Relaxed point defects in CdP2 (Pna21)

Each is one defect in a periodic cell, named by the atoms that it adds and removes. Nearby atoms may have rearranged, and its site needn't be the most stable one. Unless it was free, the lattice is the bulk crystal's, which may come from another functional.

One P vacancy (Cd16P31, charge -1), relaxed in r2SCAN:
47
Lattice="0 10.8678 0 -9.9303 5.4339 0 0 5.4339 10.4036" pbc="T T T"
Cd -8.464 6.243 0.139
Cd -3.414 7.554 0.08
P -9.817 14.849 0.738
P -4.964 4.229 0.772
P -4.883 9.623 0.838
P -3.618 5.589 1.788
P -3.779 11.224 1.791
P -8.748 13.303 1.839
Cd -1.012 4.296 1.886
P -8.761 8.026 1.958
Cd -1.473 10.365 2.58
Cd -6.471 14.151 2.638
Cd -6.428 8.586 2.676
P -0.145 6.826 3.256
P -4.85 6.583 3.365
P -5.041 12.083 3.4
P -9.897 17.765 3.435
P -1.204 2.992 4.338
P -1.187 8.424 4.339
P -6.183 10.548 4.419
P -6.101 16.016 4.401
Cd -8.508 11.4 5.174
Cd -3.45 13.063 5.197
Cd -3.428 7.6 5.26
Cd -8.385 16.82 5.261
P -0.01 3.93 5.946
P -9.86 14.753 5.928
P -4.923 9.665 6.012
P -4.929 15.068 6.009
P -3.813 11.237 7.005
P -8.776 18.72 6.997
P -8.841 13.211 7.078
P -3.826 16.613 7.06
Cd -1.577 10.275 7.726
Cd -1.496 4.955 7.837
Cd -6.534 8.779 7.841
Cd -6.547 14.077 7.788
P -5.024 12.13 8.625
P -0.1 12.36 8.561
P -5.149 17.481 8.594
P -0.204 7.042 8.726
P -1.35 8.674 9.65
P -6.232 10.652 9.644
P -1.18 13.927 9.618
P -6.186 15.891 9.641
Cd -3.543 7.645 10.318
Cd -8.262 17.146 10.32

One interstitial Cd atom (Cd17P32, charge -1, atomic moments summing to 0.5 μB), relaxed in r2SCAN:
49
Lattice="0 10.8678 0 -9.9303 5.4339 0 0 5.4339 10.4036" pbc="T T T"
Cd -3.386 2.142 0.062
Cd -8.395 5.963 0.11
P -9.74 9.376 0.723
P -4.801 4.223 0.838
P -4.875 9.665 0.782
P -9.885 14.821 0.757
P -8.673 13.306 1.729
P -3.687 5.797 1.82
P -8.645 7.857 1.824
P -3.748 11.189 1.843
Cd -1.378 4.964 2.503
Cd -6.388 8.688 2.633
Cd -6.446 14.194 2.608
Cd -1.476 10.35 2.675
P -9.89 12.393 3.317
P -5.031 12.126 3.366
P -9.927 17.843 3.369
P -4.894 6.69 3.455
P -1.116 3.145 4.327
P -1.074 8.464 4.392
P -6.2 10.61 4.352
P -6.078 16.021 4.418
Cd -3.474 13.082 5.148
Cd -8.409 11.447 5.177
Cd -8.322 16.89 5.204
Cd -3.365 7.669 5.349
P -9.813 9.42 5.937
P -5.012 9.695 5.946
P -9.75 14.771 5.985
P -4.92 15.041 6.046
Cd -1.352 11.582 6.27
P -8.657 13.204 7.007
P -3.751 16.576 7.021
P -8.663 18.769 6.999
P -3.95 11.214 7.089
Cd -2.275 9.167 7.598
Cd -1.458 4.901 7.786
Cd -6.426 8.738 7.878
Cd -6.512 14.161 7.914
P -0.045 12.368 8.486
P -9.871 12.28 8.602
P -4.95 17.556 8.611
P -5.134 12.119 8.718
P -1.156 13.903 9.561
P -6.118 16.042 9.619
P -1.072 8.346 9.669
P -6.159 10.528 9.741
Cd -8.396 16.902 10.34
Cd -3.416 13.054 10.392
